Relaxed structures: amorphous Si50Ba34Zr16 oxide

A learned potential made each cell by melting and quenching, and DFT then relaxed it at 0 K.

A cell of the glass, with its volume free (Ba13O63Si19Zr6), relaxed in r2SCAN+rVV10:
101
Lattice="11.6356 0 0 0 11.6356 0 0 0 11.6356" pbc="T T T"
O 3.914 1.889 0.002
O 0.015 2.658 0.105
O 6.586 1.182 0.174
O 0.355 8.837 0.192
Ba 1.995 6.912 0.305
Si 5.213 1.752 0.912
O 5.713 3.378 1.024
O 10.136 10.566 0.971
Zr 8.829 0.428 1.136
Ba 8.352 6.816 1.23
Ba 1.632 1.135 1.305
O 7.01 9.349 1.342
O 8.037 4.041 1.499
Si 11.428 9.639 1.467
O 10.385 1.235 2.235
O 4.971 1.027 2.32
Ba 10.676 4.024 2.262
Si 6.614 4.064 2.261
O 3.813 6.913 2.257
Ba 4.386 9.719 2.327
O 0.935 10.388 2.317
O 6.164 5.613 2.405
O 0.481 6.296 2.372
O 10.55 8.536 2.384
O 7.733 0.395 2.767
O 1.83 3.032 3.104
Si 5.072 6.576 3.18
Si 11.058 7.196 3.209
O 9.667 6.389 3.471
O 6.431 3.252 3.603
O 5.848 7.893 3.748
Si 10.48 0.871 3.84
Ba 8.298 9.453 3.771
Zr 6.277 1.19 4.039
O 0.417 1.143 4.295
O 10.162 11.038 4.333
O 9.624 2.163 4.414
Ba 1.98 5.684 4.417
Si 1.146 2.607 4.487
O 4.609 5.918 4.627
O 0.094 7.635 4.611
O 3.533 9.228 4.684
O 5.911 10.893 4.689
O 0.197 3.795 5.009
O 4.627 1.665 5.214
Ba 1 9.917 5.273
Zr 4.494 7.878 5.625
O 7.413 1.769 5.684
O 2.146 2.291 5.781
Si 8.851 2.539 5.802
O 8.587 4.085 6.117
Ba 5.926 4.086 6.214
Ba 10.149 6.252 6.248
Si 6.3 10.474 6.193
O 7.917 10.721 6.168
Si 3.536 1.704 6.377
O 2.69 7.478 6.41
O 6 8.921 6.528
O 9.901 1.92 6.968
O 3.125 0.233 7.101
O 0.903 5.762 7.079
O 9.161 8.599 7.119
Si 8.715 10.086 7.443
O 5.633 11.348 7.419
O 4.063 2.694 7.543
O 4.953 6.336 7.542
Si 1.623 7.117 7.585
Ba 0.573 3.401 7.749
O 10.006 11.051 7.846
O 0.652 8.349 7.861
Si 4.171 11.261 8.196
Si 9.714 0.971 8.266
Ba 7.275 7.364 8.565
O 7.656 10.189 8.662
O 8.233 1.201 8.826
O 3.869 9.779 8.791
Si 4.139 6.279 8.948
O 9.755 6.331 8.896
O 2.551 6.708 8.927
O 4.555 0.577 9.438
O 10.799 1.364 9.433
O 2.077 2.665 9.577
Zr 6.716 0.267 9.664
O 6.234 2.596 9.714
Zr 3.924 2.781 9.665
O 10.243 3.83 9.725
O 4.281 4.859 9.714
Ba 10.642 8.808 9.724
O 4.819 7.52 9.868
Si 9.668 5.346 10.147
Si 4.386 9.081 10.224
O 8.025 5.043 10.416
Si 10.566 2.494 10.628
O 5.836 9.874 10.559
O 8.056 8.286 10.786
Zr 7.387 3.279 11.105
O 8.024 10.968 11.074
O 9.107 2.101 11.369
Si 7.277 9.536 11.411
O 10.336 5.825 11.516
O 3.435 9.151 11.472

A cell of the glass, with its volume free (Ba13O63Si19Zr6), relaxed in r2SCAN+rVV10:
101
Lattice="11.6973 0 0 0 11.6973 0 0 0 11.6973" pbc="T T T"
Si 10.634 2.244 0.35
O 6.591 1.343 0.392
O 10.34 3.821 0.521
O 2.031 4.353 0.604
O 1.717 11.348 0.637
O 6.634 3.971 0.708
O 7.581 7.816 0.689
Zr 8.038 11.629 0.668
Ba 0.573 6.489 1.042
Si 9.165 8.233 1.019
O 9.523 1.35 1.148
O 0.368 1.875 1.132
O 9.221 9.879 1.079
O 0.283 9.229 1.192
Zr 4.064 7.415 1.405
O 5.163 5.79 1.809
O 4.577 9.392 1.841
Si 1.181 0.638 1.863
O 4.494 3.114 1.912
Si 5.623 4.265 1.969
Zr 2.437 3.414 2.205
O 2.535 1.287 2.445
O 9.816 7.822 2.459
O 2.449 7.254 2.57
O 7.218 11.633 2.589
Zr 10.777 9.741 2.866
O 0.256 11.525 2.912
Ba 9.886 3.395 3.038
O 6.446 3.973 3.375
Si 4.985 9.333 3.423
O 0.647 3.393 3.514
O 3.091 4.663 3.581
O 6.657 9.333 3.652
Ba 5.223 1.319 3.751
O 4.628 7.788 3.847
Si 7.545 10.714 3.885
O 9.149 10.435 3.987
O 8.536 5.355 4.314
O 4.333 10.454 4.34
Zr 2.969 6.486 4.409
O 11.621 9.055 4.405
Si 7.482 4.187 4.638
O 0.976 5.745 4.677
Si 0.931 4.145 4.921
O 8.188 2.776 4.984
O 7.1 11.468 5.229
Ba 1.867 10.545 5.251
Ba 6.653 7.309 5.398
Ba 10.459 7.043 5.487
O 3.496 0.95 5.657
O 2.104 3.375 5.732
Ba 9.635 0.654 5.829
O 4.365 5.81 5.843
O 11.297 4.044 5.953
O 6.644 4.684 5.957
O 2.305 7.618 6.006
Si 3.214 2.36 6.325
O 4.645 3.138 6.291
O 0.575 0.905 6.589
Si 5.123 4.672 6.667
Ba 5.418 11.203 7.224
Si 1.629 7.115 7.397
O 8.568 7.755 7.444
O 6.067 8.728 7.484
Si 11.559 4.453 7.572
O 1.153 5.496 7.563
O 0.284 7.974 7.568
O 7.913 0.985 7.848
Si 1.118 1.656 7.885
O 2.72 2.101 7.88
Ba 8.016 3.537 7.889
O 5.358 4.821 8.225
O 10.225 5.012 8.232
Si 7.472 8.638 8.226
O 0.354 3.059 8.272
O 8.127 10.163 8.333
O 2.751 7.239 8.579
O 10.245 11.636 8.587
Si 8.575 11.642 8.853
O 1.002 0.679 9.205
Ba 10.467 8.661 9.298
O 4.159 10.19 9.487
Si 11.233 0.406 9.825
O 7.445 8.189 9.83
Ba 3.282 4.475 9.899
Zr 3.421 8.471 9.988
O 7.55 3.123 10.233
O 8.502 0.108 10.414
O 10.746 1.781 10.5
O 1.632 9.309 10.565
O 4.882 2.649 10.669
O 11.297 10.862 10.873
Ba 8.572 5.331 10.987
O 5.195 7.999 11.181
Si 6.686 8.638 11.243
Si 6.378 2.738 11.257
Ba 4.345 0.085 11.516
O 2.877 7.111 11.54
O 10.006 7.478 11.544
O 6.667 10.206 11.56
Si 0.84 10.121 11.689

A cell of the glass, with its volume free (Ba13O63Si19Zr6), relaxed in r2SCAN+rVV10:
101
Lattice="11.551 0 0 0 11.551 0 0 0 11.551" pbc="T T T"
Ba 1.298 10.542 0.07
Si 5.916 8.96 0.19
O 3.363 3.138 0.615
O 0.253 6.601 0.596
O 8.905 6.923 0.897
O 10.72 9.082 0.949
Si 9.854 1.055 1.037
O 6.092 10.38 0.996
O 8.777 11.395 0.976
O 6.376 7.685 1.152
O 3.055 0.652 1.441
Si 7.507 2.643 1.424
O 7.079 4.162 1.633
O 2.437 5.854 1.703
Si 1.368 7.052 1.748
O 1.862 8.566 1.686
O 9.155 2.35 1.776
O 11.056 0.361 1.897
Si 2.915 2.229 1.871
Si 7.836 7.585 1.903
O 6.732 1.589 2.43
Ba 10.923 4.358 2.405
O 8.235 9.085 2.419
Zr 10.125 10.143 2.48
O 1.46 2.519 2.602
Ba 3.813 9.83 2.611
Zr 7.19 11.147 2.591
Ba 4.86 5.261 2.712
O 0.413 6.866 3.143
O 3.833 2.555 3.248
O 7.606 6.668 3.226
O 4.798 7.649 3.737
O 8.839 11.161 3.825
O 11.342 9.418 3.928
O 5.956 10.832 4.026
O 9.348 4.836 4.289
Si 11.334 7.843 4.266
Si 8.618 6.217 4.435
Zr 2.208 2.133 4.55
O 9.756 7.468 4.511
O 2.598 0.096 4.706
Ba 5.942 2.097 5.017
O 0.523 2.859 5.205
O 5.85 4.647 5.246
Si 4.192 7.688 5.189
O 2.999 6.557 5.377
O 3.501 9.202 5.354
Ba 10.134 0.96 5.612
Ba 7.436 9.208 5.554
O 0.545 7.516 5.655
O 7.868 6.562 5.842
Si 3.107 10.669 5.875
O 3.329 2.994 6.043
Si 1.696 6.589 6.325
O 5.239 7.521 6.411
O 0.969 5.216 6.701
O 4.381 11.397 6.657
O 7.999 1.959 6.794
Zr 6.213 5.634 6.836
O 1.075 1.261 7.118
O 10.153 3.516 7.101
O 2.027 10.414 7.06
Zr 0.661 3.296 7.305
Ba 9.982 6.302 7.396
Si 3.783 3.417 7.573
Si 8.654 3.14 7.658
O 2.1 7.301 7.745
O 9.824 10.958 7.664
O 7.778 4.507 7.805
O 4.663 4.723 7.827
O 11.486 8.811 7.894
O 4.761 2.128 8.023
O 7.77 8.936 8.017
Si 1.587 0.081 8.063
Si 4.467 0.537 8.151
O 2.436 3.498 8.447
Si 10.765 10.092 8.611
Si 1.018 7.959 8.819
Ba 4.315 8.67 8.803
O 2.974 0.406 8.891
O 6.367 6.82 8.932
O 0.464 11.125 9.089
O 5.511 11.336 9.069
O 8.965 2.648 9.23
Si 7.509 7.939 9.23
O 0.068 3.038 9.309
O 0.088 6.82 9.509
O 8.836 7.104 9.723
Ba 8.096 11.443 9.682
O 1.889 8.8 9.83
O 10.179 9.543 10.015
Si 10.289 2.9 10.213
O 6.98 8.934 10.481
Ba 7.539 4.894 10.669
Ba 1.734 4.771 10.803
O 10.381 1.486 11.1
Zr 10.351 7.651 11.138
O 10.118 4.175 11.163
Ba 4.924 1.168 11.3
O 4.397 8.867 11.324
O 7.241 2.189 11.439

A cell of the glass, with its volume free (Ba13O63Si19Zr6), relaxed in r2SCAN+rVV10:
101
Lattice="11.6965 0 0 0 11.6965 0 0 0 11.6965" pbc="T T T"
Ba 4.551 4.621 0.035
O 0.076 7.516 0
O 7.324 4.542 0.246
Ba 2.883 9.17 0.457
O 6.735 10.76 0.459
Zr 2.484 1.321 0.738
O 2.34 6.194 0.688
O 9.508 6.235 0.808
O 4.999 7.785 0.836
Si 10.573 7.397 1.14
O 9.922 8.862 1.14
Zr 5.763 0.597 1.318
O 7.778 1.642 1.304
O 3.879 11.623 1.381
Zr 8.011 9.621 1.505
O 9.412 11.303 1.745
O 0.971 1.305 1.843
O 3.392 2.807 2.002
Si 8.398 0.661 2.411
Ba 1.045 4.101 2.411
O 11.339 6.99 2.542
O 1.527 8.961 2.548
Ba 7.869 4.157 2.695
O 5.133 4.575 2.782
O 5.722 1.973 2.947
O 7.171 8.66 2.991
Ba 11.682 11.029 2.971
O 7.21 11.33 2.974
Si 4.564 3.093 3.103
Si 0.923 7.72 3.346
Ba 4.801 7.021 3.6
O 8.881 1.546 3.659
O 1.869 6.561 3.867
O 10.454 3.482 4.153
O 9.427 9.849 4.446
O 7.29 5.838 4.588
O 4.039 2.953 4.667
O 0.087 8.423 4.683
Zr 7.153 9.886 4.655
Si 9.989 2.083 4.757
O 1.449 3.554 4.871
O 5.181 9.999 4.944
O 10.97 0.775 5.067
O 9.559 7.256 5.248
Si 10.263 8.73 5.258
Si 2.657 2.788 5.519
Ba 11.595 5.43 5.507
Si 8.007 6.793 5.626
O 2.216 1.21 5.725
O 7.18 8.184 5.843
O 7.699 11.241 6.071
O 9.236 2.045 6.207
O 3.924 7.995 6.174
Si 4.35 9.534 6.241
Ba 6.527 1.991 6.314
O 2.968 10.444 6.352
Zr 9.616 11.463 6.427
O 10.466 9.41 6.728
Si 2.981 0.328 6.866
O 4.448 0.81 7.124
O 2.888 3.283 7.073
O 8.127 6.093 7.115
O 1.656 6.039 7.286
Ba 1.371 8.52 7.296
O 5.426 4.109 7.377
Ba 11.523 2.318 7.744
O 10.467 4.953 7.715
O 5.181 9.737 7.679
Ba 5.562 6.655 7.796
Si 4.097 3.663 8.102
O 1.936 0.317 8.18
O 9.907 0.113 8.264
Si 9.192 5.66 8.338
Si 1.957 5.451 8.708
O 3.549 5.04 8.912
O 6.735 1.69 9.004
O 1.167 4.097 9.145
Si 4.697 10.133 9.176
O 4.213 2.572 9.307
O 9.316 6.987 9.318
O 3.074 9.878 9.265
O 8.379 4.701 9.403
O 0.556 10.009 9.361
Si 1.808 10.983 9.471
Ba 9.871 9.522 9.696
O 4.912 11.604 9.737
Si 5.363 1.48 9.764
O 1.637 6.599 9.844
O 5.334 9.027 10.174
O 11.192 2.524 10.351
O 6.107 6.561 10.404
Ba 8.564 2.347 10.581
Si 0.671 3.546 10.622
O 1.994 11.686 10.898
Zr 8.106 6.024 10.99
Si 5.946 7.957 11.261
O 5.388 1.798 11.395
O 1.997 3.064 11.411
O 0.202 4.921 11.416
Si 1.118 6.296 11.381
O 7.539 8.199 11.615

A cell of the glass, with its volume free (Ba13O63Si19Zr6), relaxed in r2SCAN+rVV10:
101
Lattice="11.6164 0 0 0 11.6164 0 0 0 11.6164" pbc="T T T"
Ba 3.09 6.071 0.099
O 7.879 10.573 0.346
O 1.283 9.705 0.468
Si 7.53 0.537 0.706
O 4.166 11.423 0.709
Ba 7.999 6.137 0.79
Si 0.159 3.777 0.917
O 8.915 1.277 0.998
O 2.004 1.28 1.106
O 10.7 4.972 1.064
O 9.515 8.542 1.068
O 4.543 4.331 1.158
O 1.668 4.243 1.43
O 6.841 3.22 1.546
O 3.544 8.483 1.472
Si 8.308 9.474 1.543
Ba 11.14 0.07 1.649
Si 2.007 8.867 1.72
O 1.106 7.555 1.909
O 6.979 8.628 1.86
O 6.484 0.313 1.978
O 11.539 2.6 2.037
Si 4.889 0.407 2.057
O 4.42 1.941 2.196
Zr 2.142 2.674 2.747
Zr 5.488 3.854 2.792
O 8.843 10.43 2.828
Ba 9.106 2.929 2.96
O 6.194 5.841 2.98
O 1.867 9.931 3.02
O 4.315 11.081 3.274
O 8.855 5.647 3.364
Ba 11.488 5.965 3.539
Ba 5.178 8.207 3.556
O 1.977 0.849 3.772
Si 2.765 11.084 3.799
O 3.802 3.484 4.041
Si 7.426 5.597 4.06
O 1.169 3.608 4.279
Si 8.784 11.001 4.366
O 10.097 0.486 4.451
O 7.057 4.029 4.53
O 7.498 0.328 4.64
O 2.861 10.573 5.339
O 7.152 6.476 5.393
O 9.119 9.87 5.437
O 10.348 3.023 5.469
Si 4.138 3.171 5.613
O 11.174 7.615 5.7
Si 10.282 1.447 5.848
O 5.061 1.852 5.822
Ba 0.151 10.085 5.808
O 4.04 8.217 5.916
Zr 0.735 3.296 6.201
O 4.856 4.488 6.224
O 0.17 1.176 6.429
Zr 6.946 1.225 6.393
O 2.766 2.976 6.444
Si 3.765 9.681 6.413
O 0.668 5.344 6.537
O 9.079 1.087 6.835
Zr 6.848 4.797 6.76
O 5.092 10.569 6.784
Si 0.142 6.819 6.951
Ba 8.227 8.157 7.148
O 7.203 2.96 7.346
O 8.647 5.412 7.535
O 1.416 7.661 7.573
O 2.704 9.849 7.683
Ba 3.221 5.585 7.937
O 6.874 0.242 8.084
O 10.701 6.805 8.195
Ba 3.097 1.108 8.293
O 6.05 5.809 8.325
Si 5.83 10.613 8.323
O 1.042 3.172 8.408
O 6.594 9.256 8.648
Si 2.156 8.648 8.664
Si 9.618 5.679 8.785
O 10.416 4.291 9.143
O 4.718 11.022 9.374
Ba 8.769 1.973 9.498
O 0.949 9.381 9.5
Si 0.396 4.03 9.617
O 3.188 7.854 9.552
O 1.16 5.407 9.94
Si 5.932 5.367 9.886
O 4.551 4.454 10.003
O 9.016 6.434 10.043
O 6.976 4.179 10.414
O 2.223 11.526 10.481
Si 0.939 10.53 10.684
O 3.826 1.962 10.808
O 11.166 11.243 10.761
O 5.847 6.582 10.926
O 0.197 3.155 11.004
O 6.706 1.319 11.147
Ba 5.371 9.146 11.081
Ba 11.193 7.415 11.199
Zr 5.503 3.055 11.428
Si 3.045 0.8 11.609

A cell of the glass, with its volume free (Ba13O63Si19Zr6), relaxed in r2SCAN+rVV10:
101
Lattice="11.6128 0 0 0 11.6128 0 0 0 11.6128" pbc="T T T"
O 4.623 9.324 0.006
O 11.32 9.031 0.106
Si 4.421 4.377 0.294
Si 9.453 5.439 0.308
Ba 9.616 10.917 0.415
O 11.094 1.395 0.706
Ba 7.404 2.2 0.721
O 3.114 5.204 0.692
Si 1.025 9.668 0.728
Si 7.916 8.016 0.833
O 2.135 8.657 1.263
O 4.504 1.41 1.589
O 5.3 3.954 1.597
O 6.588 7.574 1.698
O 8.972 8.734 1.756
O 9.898 5.571 1.88
O 0.545 10.523 2.123
Si 10.792 1.954 2.173
O 11.442 3.475 2.171
Ba 3.849 10.654 2.299
O 9.235 1.913 2.56
Si 4.927 2.581 2.582
Si 11.036 4.87 2.89
O 6.458 10.074 2.868
O 0.683 5.831 3.012
Ba 11.018 8.074 3.025
Si 6.39 8.485 3.065
Ba 3.202 5.799 3.241
O 0.143 1.224 3.317
O 6.306 2.303 3.368
O 3.756 3.161 3.593
Si 0.346 11.263 3.575
O 4.835 8.266 3.658
O 7.371 7.835 4.188
O 10.563 10.627 4.173
O 10.312 4.619 4.308
O 1.535 10.877 4.586
O 4.285 0.507 4.769
Ba 8.27 3.064 4.804
Ba 6.721 11.38 5.065
O 2.596 7.47 5.162
Zr 3.909 2.225 5.42
O 10.328 7.287 5.555
Zr 4.508 8.26 5.645
Si 9.945 10.87 5.711
O 9.135 0.65 5.827
O 5.22 6.336 5.852
Zr 8.375 7.59 5.872
O 8.942 9.621 5.968
O 3.353 4.455 6.214
Zr 10.521 5.355 6.268
O 8.502 5.571 6.288
O 5.692 2.521 6.411
O 3.574 9.805 6.463
Si 1.891 7.15 6.599
O 6.255 8.979 6.649
Zr 1.686 10.408 6.624
O 11.367 3.5 6.718
O 1.016 5.79 6.655
O 11.216 10.876 6.747
O 2.409 1.938 6.776
Si 4.291 5.582 6.929
O 1.104 8.493 7.023
Zr 1.639 3.758 7.411
O 3.288 6.834 7.496
O 8.038 2.972 7.648
Si 6.578 2.373 7.752
O 6.516 0.736 8.029
O 8.041 7.739 8.004
Si 6.941 8.912 8.121
Ba 10.271 1.59 8.229
O 5.193 5.125 8.187
O 10.303 5.84 8.389
O 7.818 10.227 8.592
O 1.806 10.765 8.645
O 3.164 3.827 8.837
Ba 10.665 8.734 8.77
Ba 7.781 5.311 9.024
O 5.808 2.912 9.109
O 0.595 4.206 9.197
Ba 3.783 0.928 9.293
O 5.806 8.692 9.286
Si 7.256 11.595 9.287
Si 4.645 4.072 9.45
Si 11.489 5.633 9.504
O 0.838 6.905 9.523
O 1.294 1.386 9.769
O 10.992 11.107 9.762
Si 0.936 11.432 9.905
O 8.309 0.841 10.083
O 6.029 11.121 10.287
O 5.183 5.184 10.648
Ba 3.046 7.421 10.71
Si 5.896 9.519 10.738
O 4.137 3.089 10.934
O 10.823 5.449 11.018
O 7.376 9.117 11.323
O 1.643 10.805 11.285
Ba 1.279 3.211 11.52
O 8.563 4.2 11.469
O 8.545 6.784 11.558
